Relaxed structures from a DFT study of hexafluorobutadiene adsorbed on bare Mo(110)

They can include metastable forms and reference structures, such as a clean host or a free molecule. Learned potentials proposed many of the starting structures, and made any amorphous part.

A slab (C4F6Mo64), relaxed in r2SCAN+rVV10 with the first 32 atoms held:
74
Lattice="10.8912 0 0 -3.6304 10.2683 0 0 0 28" pbc="T T F"
Mo 0.908 1.284 5
Mo 3.63 1.284 5
Mo 6.353 1.284 5
Mo 9.076 1.284 5
Mo 0 3.851 5
Mo 2.723 3.851 5
Mo 5.446 3.851 5
Mo 8.168 3.851 5
Mo -0.908 6.418 5
Mo 1.815 6.418 5
Mo 4.538 6.418 5
Mo 7.261 6.418 5
Mo -1.815 8.985 5
Mo 0.908 8.985 5
Mo 3.63 8.985 5
Mo 6.353 8.985 5
Mo 0 0 7.223
Mo 2.723 0 7.223
Mo 5.446 0 7.223
Mo 8.168 0 7.223
Mo -0.908 2.567 7.223
Mo 1.815 2.567 7.223
Mo 4.538 2.567 7.223
Mo 7.261 2.567 7.223
Mo -1.815 5.134 7.223
Mo 0.908 5.134 7.223
Mo 3.63 5.134 7.223
Mo 6.353 5.134 7.223
Mo -2.723 7.701 7.223
Mo 0 7.701 7.223
Mo 2.723 7.701 7.223
Mo 5.446 7.701 7.223
Mo 3.617 1.284 9.45
Mo 6.327 1.279 9.436
Mo 5.452 3.872 9.442
Mo 8.166 3.873 9.433
Mo 0.901 1.288 9.459
Mo 9.073 1.286 9.452
Mo 0.004 3.843 9.457
Mo 2.74 3.835 9.481
Mo -0.912 6.421 9.457
Mo 1.818 6.417 9.454
Mo 4.536 6.418 9.465
Mo 7.258 6.431 9.452
Mo -1.814 8.986 9.466
Mo 0.911 8.974 9.458
Mo 3.636 8.983 9.46
Mo 6.349 8.986 9.461
Mo 7.262 2.525 11.587
Mo -0.901 2.564 11.584
Mo 1.771 2.556 11.63
Mo -1.816 5.137 11.559
Mo 0.876 5.155 11.57
Mo 3.575 5.166 11.622
Mo 6.364 5.171 11.626
Mo -2.724 7.718 11.586
Mo -0.003 7.691 11.594
Mo 2.719 7.695 11.59
Mo 5.449 7.7 11.589
Mo 1.802 10.225 11.56
Mo -0.911 10.261 11.569
Mo 4.547 10.255 11.603
Mo 7.25 10.264 11.588
Mo 4.54 2.545 11.75
C 6.031 2.993 13.48
C 3.616 3.298 13.552
C 7.333 2.242 13.695
F 6.314 4.477 13.798
F 3.549 4.698 13.92
C 4.759 2.542 13.958
F 2.403 2.815 14.032
F 7.144 0.984 14.244
F 8.187 2.879 14.536
F 4.653 1.626 14.955

A slab (C4F6Mo64), relaxed in r2SCAN+rVV10 with the first 32 atoms held:
74
Lattice="10.8912 0 0 -3.6304 10.2683 0 0 0 28" pbc="T T F"
Mo 0.908 1.284 5
Mo 3.63 1.284 5
Mo 6.353 1.284 5
Mo 9.076 1.284 5
Mo 0 3.851 5
Mo 2.723 3.851 5
Mo 5.446 3.851 5
Mo 8.168 3.851 5
Mo -0.908 6.418 5
Mo 1.815 6.418 5
Mo 4.538 6.418 5
Mo 7.261 6.418 5
Mo -1.815 8.985 5
Mo 0.908 8.985 5
Mo 3.63 8.985 5
Mo 6.353 8.985 5
Mo 0 0 7.223
Mo 2.723 0 7.223
Mo 5.446 0 7.223
Mo 8.168 0 7.223
Mo -0.908 2.567 7.223
Mo 1.815 2.567 7.223
Mo 4.538 2.567 7.223
Mo 7.261 2.567 7.223
Mo -1.815 5.134 7.223
Mo 0.908 5.134 7.223
Mo 3.63 5.134 7.223
Mo 6.353 5.134 7.223
Mo -2.723 7.701 7.223
Mo 0 7.701 7.223
Mo 2.723 7.701 7.223
Mo 5.446 7.701 7.223
Mo 6.35 1.286 9.45
Mo 4.527 6.421 9.444
Mo 3.648 9.012 9.415
Mo 6.368 9.008 9.428
Mo 0.906 1.279 9.464
Mo 3.633 1.282 9.451
Mo 9.072 1.298 9.464
Mo -0.011 3.849 9.454
Mo 2.71 3.836 9.455
Mo 5.448 3.857 9.46
Mo 8.153 3.859 9.462
Mo -0.901 6.411 9.456
Mo 1.823 6.408 9.471
Mo 7.253 6.423 9.455
Mo -1.805 8.975 9.459
Mo 0.92 8.969 9.469
Mo 2.73 0.002 11.59
Mo 8.155 0.03 11.581
Mo 1.806 2.528 11.566
Mo 4.527 2.546 11.587
Mo 7.237 2.57 11.592
Mo 9.974 2.571 11.582
Mo 3.596 5.056 11.617
Mo 9.059 5.132 11.574
Mo 0.892 5.157 11.635
Mo -2.696 7.697 11.587
Mo -0.024 7.717 11.599
Mo 5.442 7.672 11.589
Mo 1.812 10.254 11.587
Mo 7.254 10.26 11.56
Mo 6.359 5.115 11.665
Mo 2.757 7.751 11.706
C 2.813 5.595 13.62
C 5.633 7.113 13.611
C 4.235 7.698 13.597
F 1.327 5.329 13.776
C 2.925 7.056 13.809
F 5.712 5.716 13.922
F 4.257 8.95 14.216
F 6.435 7.69 14.533
F 3.277 4.845 14.665
F 2.225 7.577 14.866

A slab (C4F6Mo64), relaxed in r2SCAN+rVV10 with the first 32 atoms held:
74
Lattice="10.8912 0 0 -3.6304 10.2683 0 0 0 28" pbc="T T F"
Mo 0.908 1.284 5
Mo 3.63 1.284 5
Mo 6.353 1.284 5
Mo 9.076 1.284 5
Mo 0 3.851 5
Mo 2.723 3.851 5
Mo 5.446 3.851 5
Mo 8.168 3.851 5
Mo -0.908 6.418 5
Mo 1.815 6.418 5
Mo 4.538 6.418 5
Mo 7.261 6.418 5
Mo -1.815 8.985 5
Mo 0.908 8.985 5
Mo 3.63 8.985 5
Mo 6.353 8.985 5
Mo 0 0 7.223
Mo 2.723 0 7.223
Mo 5.446 0 7.223
Mo 8.168 0 7.223
Mo -0.908 2.567 7.223
Mo 1.815 2.567 7.223
Mo 4.538 2.567 7.223
Mo 7.261 2.567 7.223
Mo -1.815 5.134 7.223
Mo 0.908 5.134 7.223
Mo 3.63 5.134 7.223
Mo 6.353 5.134 7.223
Mo -2.723 7.701 7.223
Mo 0 7.701 7.223
Mo 2.723 7.701 7.223
Mo 5.446 7.701 7.223
Mo 0.89 1.27 9.438
Mo 9.068 1.262 9.425
Mo 3.616 1.291 9.466
Mo 6.35 1.288 9.454
Mo 5.45 3.846 9.452
Mo 8.179 3.848 9.463
Mo 0.018 3.863 9.456
Mo 2.718 3.862 9.453
Mo -0.907 6.416 9.462
Mo 1.817 6.432 9.453
Mo 4.541 6.415 9.463
Mo 7.273 6.415 9.461
Mo -1.821 8.991 9.463
Mo 0.901 8.988 9.451
Mo 3.629 8.981 9.463
Mo 6.348 8.979 9.451
Mo 2.735 0.031 11.612
Mo 5.447 0.007 11.574
Mo 8.176 0.002 11.572
Mo 4.57 2.584 11.588
Mo 7.236 2.559 11.583
Mo 9.949 2.594 11.615
Mo 3.647 5.128 11.571
Mo 6.353 5.137 11.59
Mo 0.934 5.191 11.6
Mo -2.707 7.693 11.579
Mo -0.007 7.734 11.571
Mo 2.73 7.724 11.581
Mo 5.437 7.691 11.586
Mo 7.209 10.251 11.62
Mo 1.82 2.561 11.722
Mo 9.02 5.158 11.661
C 1.643 1.089 13.505
C 0.54 3.349 13.473
C -0.945 3.233 13.649
F 0.428 0.306 13.85
F 0.967 4.756 13.806
C 1.595 2.48 13.914
F -1.492 4.571 13.875
F 2.617 0.397 14.188
F 9.563 2.546 14.743
F 2.387 2.859 14.945

A slab (C4F6Mo64), relaxed in r2SCAN+rVV10 with the first 32 atoms held:
74
Lattice="10.8912 0 0 -3.6304 10.2683 0 0 0 28" pbc="T T F"
Mo 0.908 1.284 5
Mo 3.63 1.284 5
Mo 6.353 1.284 5
Mo 9.076 1.284 5
Mo 0 3.851 5
Mo 2.723 3.851 5
Mo 5.446 3.851 5
Mo 8.168 3.851 5
Mo -0.908 6.418 5
Mo 1.815 6.418 5
Mo 4.538 6.418 5
Mo 7.261 6.418 5
Mo -1.815 8.985 5
Mo 0.908 8.985 5
Mo 3.63 8.985 5
Mo 6.353 8.985 5
Mo 0 0 7.223
Mo 2.723 0 7.223
Mo 5.446 0 7.223
Mo 8.168 0 7.223
Mo -0.908 2.567 7.223
Mo 1.815 2.567 7.223
Mo 4.538 2.567 7.223
Mo 7.261 2.567 7.223
Mo -1.815 5.134 7.223
Mo 0.908 5.134 7.223
Mo 3.63 5.134 7.223
Mo 6.353 5.134 7.223
Mo -2.723 7.701 7.223
Mo 0 7.701 7.223
Mo 2.723 7.701 7.223
Mo 5.446 7.701 7.223
Mo 9.107 1.306 9.438
Mo 2.702 3.833 9.426
Mo -0.904 6.417 9.441
Mo 1.81 6.392 9.433
Mo 0.908 1.302 9.454
Mo 3.632 1.278 9.451
Mo 6.363 1.271 9.468
Mo -0.003 3.863 9.45
Mo 5.429 3.859 9.462
Mo 8.161 3.862 9.453
Mo 4.533 6.418 9.456
Mo 7.259 6.425 9.475
Mo -1.819 8.985 9.45
Mo 0.913 8.982 9.457
Mo 3.639 8.982 9.469
Mo 6.368 9.027 9.461
Mo 2.701 0.004 11.564
Mo 5.399 0.029 11.627
Mo 9.941 2.531 11.594
Mo 1.83 2.589 11.562
Mo 4.514 2.571 11.581
Mo 7.195 2.591 11.566
Mo 0.91 5.138 11.571
Mo 9.059 5.119 11.579
Mo -2.673 7.662 11.598
Mo -0.01 7.713 11.579
Mo 2.702 7.724 11.641
Mo 5.482 7.693 11.634
Mo -3.599 10.253 11.637
Mo 8.066 0.01 11.721
Mo 6.401 5.084 11.685
Mo 3.644 5.161 11.651
F 9.68 0.87 13.112
F 7.015 8.541 13.1
C 4.211 7.047 13.237
C 3.267 9.32 13.262
C 4.397 5.646 13.618
F 5.873 5.409 13.832
C 3.425 8.037 13.871
F 2.277 10.076 13.974
F 3.88 5.222 14.783
F 2.745 7.781 14.995

A slab (C4F6Mo64), relaxed in rev-vdW-DF2 with the first 32 atoms held:
74
Lattice="10.9054 0 0 -3.6351 10.2817 0 0 0 28.0364" pbc="T T F"
Mo 0.909 1.286 5.007
Mo 3.635 1.286 5.007
Mo 6.361 1.286 5.007
Mo 9.088 1.286 5.007
Mo 0 3.856 5.007
Mo 2.727 3.856 5.007
Mo 5.453 3.856 5.007
Mo 8.179 3.856 5.007
Mo -0.909 6.426 5.007
Mo 1.817 6.426 5.007
Mo 4.544 6.426 5.007
Mo 7.27 6.426 5.007
Mo -1.817 8.997 5.007
Mo 0.909 8.997 5.007
Mo 3.635 8.997 5.007
Mo 6.361 8.997 5.007
Mo 0 0 7.232
Mo 2.727 0 7.232
Mo 5.453 0 7.232
Mo 8.179 0 7.232
Mo -0.909 2.57 7.232
Mo 1.817 2.57 7.232
Mo 4.544 2.57 7.232
Mo 7.27 2.57 7.232
Mo -1.817 5.141 7.232
Mo 0.909 5.141 7.232
Mo 3.635 5.141 7.232
Mo 6.361 5.141 7.232
Mo -2.727 7.711 7.232
Mo 0 7.711 7.232
Mo 2.727 7.711 7.232
Mo 5.453 7.711 7.232
Mo 3.628 1.267 9.446
Mo 8.2 3.867 9.424
Mo 0.902 1.288 9.469
Mo 6.351 1.283 9.48
Mo 9.08 1.294 9.475
Mo 2.746 3.849 9.461
Mo 0.011 3.852 9.464
Mo 5.484 3.854 9.461
Mo -0.91 6.435 9.474
Mo 1.819 6.434 9.475
Mo 4.542 6.437 9.476
Mo 7.267 6.434 9.485
Mo -1.805 8.985 9.465
Mo 0.903 8.961 9.459
Mo 3.632 8.989 9.464
Mo 6.365 8.986 9.482
Mo -0.006 0.016 11.585
Mo 5.483 0.005 11.579
Mo 1.789 2.55 11.624
Mo 9.995 2.556 11.607
Mo -1.768 5.079 11.582
Mo 0.891 5.084 11.554
Mo 3.62 5.146 11.597
Mo 6.45 5.135 11.592
Mo -2.657 7.671 11.649
Mo 5.352 7.771 11.64
Mo -0.918 10.254 11.566
Mo 8.187 0 11.671
Mo 4.463 2.563 11.68
Mo 7.297 2.627 11.663
Mo 2.772 7.622 11.675
Mo -0.046 7.776 11.678
F 6.629 6.907 13.111
C 6.942 0.865 13.21
C 5.873 1.816 13.155
F 1.346 7.619 13.275
C 3.907 3.255 13.686
C 4.743 2.091 13.956
F 2.614 3.078 14.186
F 4.297 4.517 14.183
F 7.318 0.481 14.484
F 4.213 1.097 14.725

A slab (C4F6Mo64), relaxed in vdW-DF2 with the first 32 atoms held:
74
Lattice="11.1831 0 0 -3.7277 10.5435 0 0 0 28.7504" pbc="T T F"
Mo 0.932 1.318 5.134
Mo 3.727 1.318 5.134
Mo 6.523 1.318 5.134
Mo 9.319 1.318 5.134
Mo 0 3.954 5.134
Mo 2.796 3.954 5.134
Mo 5.592 3.954 5.134
Mo 8.387 3.954 5.134
Mo -0.932 6.59 5.134
Mo 1.864 6.59 5.134
Mo 4.66 6.59 5.134
Mo 7.456 6.59 5.134
Mo -1.864 9.226 5.134
Mo 0.932 9.226 5.134
Mo 3.727 9.226 5.134
Mo 6.523 9.226 5.134
Mo 0 0 7.417
Mo 2.796 0 7.417
Mo 5.592 0 7.417
Mo 8.387 0 7.417
Mo -0.932 2.636 7.417
Mo 1.864 2.636 7.417
Mo 4.66 2.636 7.417
Mo 7.456 2.636 7.417
Mo -1.864 5.272 7.417
Mo 0.932 5.272 7.417
Mo 3.727 5.272 7.417
Mo 6.523 5.272 7.417
Mo -2.796 7.907 7.417
Mo 0 7.907 7.417
Mo 2.796 7.907 7.417
Mo 5.592 7.907 7.417
Mo 8.393 3.977 9.647
Mo 0.92 1.32 9.712
Mo 3.724 1.275 9.678
Mo 6.527 1.313 9.714
Mo 9.305 1.332 9.705
Mo 2.8 3.945 9.689
Mo 0.008 3.956 9.698
Mo 5.585 3.964 9.733
Mo -0.921 6.59 9.685
Mo 1.9 6.58 9.732
Mo 7.438 6.587 9.71
Mo -1.866 9.218 9.7
Mo 0.929 9.218 9.664
Mo 6.505 9.246 9.726
Mo 4.662 6.595 9.802
Mo 3.752 9.212 9.804
Mo 0.011 0.062 11.847
Mo 9.311 5.287 11.848
Mo 1.804 2.611 11.869
Mo 4.538 2.583 11.874
Mo 10.247 2.637 11.886
Mo 7.509 2.667 11.893
Mo 0.924 5.198 11.858
Mo 0.036 7.904 11.871
Mo -2.771 7.95 11.851
Mo -0.918 10.499 11.865
Mo 6.658 5.311 11.956
Mo 2.625 7.908 11.96
Mo 1.878 10.506 11.973
Mo 8.315 0.057 12.1
Mo 3.706 5.114 12.108
Mo 5.797 7.988 12.077
C 5.995 2.088 13.449
F 3.489 6.808 13.528
C 7.015 1.109 13.619
F 6.203 6.485 13.653
F 5.145 9.236 13.677
C 4.185 3.769 13.867
C 5.009 2.704 14.295
F 3.074 3.919 14.734
F 7.434 0.892 14.937
F 4.619 2.002 15.415

A slab (C4F6Mo64), relaxed in rev-vdW-DF2 with the first 32 atoms held:
74
Lattice="10.9054 0 0 -3.6351 10.2817 0 0 0 28.0364" pbc="T T F"
Mo 0.909 1.286 5.007
Mo 3.635 1.286 5.007
Mo 6.361 1.286 5.007
Mo 9.088 1.286 5.007
Mo 0 3.856 5.007
Mo 2.727 3.856 5.007
Mo 5.453 3.856 5.007
Mo 8.179 3.856 5.007
Mo -0.909 6.426 5.007
Mo 1.817 6.426 5.007
Mo 4.544 6.426 5.007
Mo 7.27 6.426 5.007
Mo -1.817 8.997 5.007
Mo 0.909 8.997 5.007
Mo 3.635 8.997 5.007
Mo 6.361 8.997 5.007
Mo 0 0 7.232
Mo 2.727 0 7.232
Mo 5.453 0 7.232
Mo 8.179 0 7.232
Mo -0.909 2.57 7.232
Mo 1.817 2.57 7.232
Mo 4.544 2.57 7.232
Mo 7.27 2.57 7.232
Mo -1.817 5.141 7.232
Mo 0.909 5.141 7.232
Mo 3.635 5.141 7.232
Mo 6.361 5.141 7.232
Mo -2.727 7.711 7.232
Mo 0 7.711 7.232
Mo 2.727 7.711 7.232
Mo 5.453 7.711 7.232
Mo 9.118 1.304 9.446
Mo 2.704 3.837 9.435
Mo 1.815 6.401 9.444
Mo 0.908 1.302 9.469
Mo 3.637 1.28 9.46
Mo 6.373 1.271 9.48
Mo -0.004 3.868 9.463
Mo 5.437 3.866 9.473
Mo 8.17 3.867 9.463
Mo -0.905 6.426 9.451
Mo 4.54 6.428 9.467
Mo 7.267 6.433 9.486
Mo -1.823 8.996 9.462
Mo 0.915 8.992 9.468
Mo 3.646 8.991 9.481
Mo 6.375 9.038 9.471
Mo 2.708 0.006 11.579
Mo 5.396 0.037 11.635
Mo 9.948 2.542 11.602
Mo 1.835 2.593 11.575
Mo 4.519 2.577 11.595
Mo 7.205 2.592 11.581
Mo 0.912 5.147 11.585
Mo 9.073 5.127 11.596
Mo -2.667 7.668 11.613
Mo -0.006 7.721 11.594
Mo 5.489 7.7 11.645
Mo -3.606 10.264 11.647
Mo 8.084 0.009 11.733
Mo 6.412 5.088 11.701
Mo 3.649 5.16 11.658
Mo 2.701 7.74 11.658
F 9.71 0.88 13.146
F 7.047 8.532 13.139
C 4.204 7.063 13.255
C 3.262 9.345 13.271
C 4.382 5.66 13.627
F 5.907 5.419 13.841
C 3.426 8.063 13.893
F 2.275 10.121 13.996
F 3.885 5.221 14.804
F 2.75 7.812 15.034

A slab (C4F6Mo64), relaxed in vdW-DF2 with the first 32 atoms held:
74
Lattice="11.1831 0 0 -3.7277 10.5435 0 0 0 28.7504" pbc="T T F"
Mo 0.932 1.318 5.134
Mo 3.727 1.318 5.134
Mo 6.523 1.318 5.134
Mo 9.319 1.318 5.134
Mo 0 3.954 5.134
Mo 2.796 3.954 5.134
Mo 5.592 3.954 5.134
Mo 8.387 3.954 5.134
Mo -0.932 6.59 5.134
Mo 1.864 6.59 5.134
Mo 4.66 6.59 5.134
Mo 7.456 6.59 5.134
Mo -1.864 9.226 5.134
Mo 0.932 9.226 5.134
Mo 3.727 9.226 5.134
Mo 6.523 9.226 5.134
Mo 0 0 7.417
Mo 2.796 0 7.417
Mo 5.592 0 7.417
Mo 8.387 0 7.417
Mo -0.932 2.636 7.417
Mo 1.864 2.636 7.417
Mo 4.66 2.636 7.417
Mo 7.456 2.636 7.417
Mo -1.864 5.272 7.417
Mo 0.932 5.272 7.417
Mo 3.727 5.272 7.417
Mo 6.523 5.272 7.417
Mo -2.796 7.907 7.417
Mo 0 7.907 7.417
Mo 2.796 7.907 7.417
Mo 5.592 7.907 7.417
Mo 0.932 1.327 9.717
Mo 3.738 1.292 9.71
Mo 6.529 1.314 9.711
Mo 9.349 1.339 9.709
Mo 2.788 3.923 9.678
Mo -0.011 3.967 9.702
Mo 5.564 3.953 9.685
Mo 8.353 3.986 9.716
Mo 1.868 6.547 9.701
Mo -0.931 6.588 9.68
Mo 4.677 6.569 9.745
Mo 7.444 6.599 9.728
Mo -1.875 9.219 9.706
Mo 0.917 9.231 9.689
Mo 3.719 9.244 9.725
Mo 6.529 9.261 9.747
Mo 7.385 2.709 11.848
Mo 2.687 7.887 11.842
Mo 0.085 0.032 11.949
Mo 2.807 0.005 11.879
Mo 4.646 2.641 11.885
Mo 10.229 2.647 11.902
Mo 1.907 2.677 11.867
Mo -1.854 5.273 11.87
Mo 0.891 5.26 11.857
Mo -2.728 7.872 11.89
Mo -0.038 7.936 11.882
Mo 5.55 7.916 11.945
Mo 8.272 0.066 11.974
Mo 3.774 5.275 11.992
Mo 5.638 0.006 12.059
Mo 6.504 5.254 12.181
F 9.99 0.951 13.438
F 7.22 8.761 13.42
C 4.048 7.917 13.613
C 3.586 6.603 13.723
C 3.23 10.257 13.877
F 6.746 5.391 14.096
C 3.822 9.107 14.407
F 6.856 0.768 14.817
F 2.913 6.239 14.899
F 4.243 9.101 15.702

A slab (Mo64), relaxed in rev-vdW-DF2 with the first 32 atoms held:
64
Lattice="10.9054 0 0 -3.6351 10.2817 0 0 0 28.0364" pbc="T T F"
Mo 0.909 1.286 5.007
Mo 3.635 1.286 5.007
Mo 6.361 1.286 5.007
Mo 9.088 1.286 5.007
Mo 0 3.856 5.007
Mo 2.727 3.856 5.007
Mo 5.453 3.856 5.007
Mo 8.179 3.856 5.007
Mo -0.909 6.426 5.007
Mo 1.817 6.426 5.007
Mo 4.544 6.426 5.007
Mo 7.27 6.426 5.007
Mo -1.817 8.997 5.007
Mo 0.909 8.997 5.007
Mo 3.635 8.997 5.007
Mo 6.361 8.997 5.007
Mo 0 0 7.232
Mo 2.727 0 7.232
Mo 5.453 0 7.232
Mo 8.179 0 7.232
Mo -0.909 2.57 7.232
Mo 1.817 2.57 7.232
Mo 4.544 2.57 7.232
Mo 7.27 2.57 7.232
Mo -1.817 5.141 7.232
Mo 0.909 5.141 7.232
Mo 3.635 5.141 7.232
Mo 6.361 5.141 7.232
Mo -2.727 7.711 7.232
Mo 0 7.711 7.232
Mo 2.727 7.711 7.232
Mo 5.453 7.711 7.232
Mo 0.909 1.285 9.465
Mo 3.635 1.285 9.465
Mo 6.361 1.285 9.465
Mo 9.088 1.285 9.465
Mo 0 3.855 9.465
Mo 2.726 3.856 9.465
Mo 5.453 3.855 9.465
Mo 8.179 3.856 9.465
Mo -0.909 6.426 9.465
Mo 1.818 6.426 9.465
Mo 4.544 6.426 9.465
Mo 7.27 6.426 9.465
Mo -1.818 8.996 9.465
Mo 0.909 8.996 9.465
Mo 3.635 8.996 9.465
Mo 6.362 8.996 9.465
Mo -0.001 0 11.599
Mo 2.726 0 11.599
Mo 5.453 0 11.599
Mo 8.179 0 11.599
Mo -0.909 2.57 11.598
Mo 1.818 2.57 11.598
Mo 4.543 2.571 11.599
Mo 7.27 2.571 11.598
Mo -1.817 5.141 11.599
Mo 0.909 5.141 11.598
Mo 3.635 5.141 11.599
Mo 6.362 5.141 11.599
Mo -2.727 7.711 11.599
Mo 0 7.711 11.599
Mo 2.726 7.711 11.599
Mo 5.453 7.711 11.599
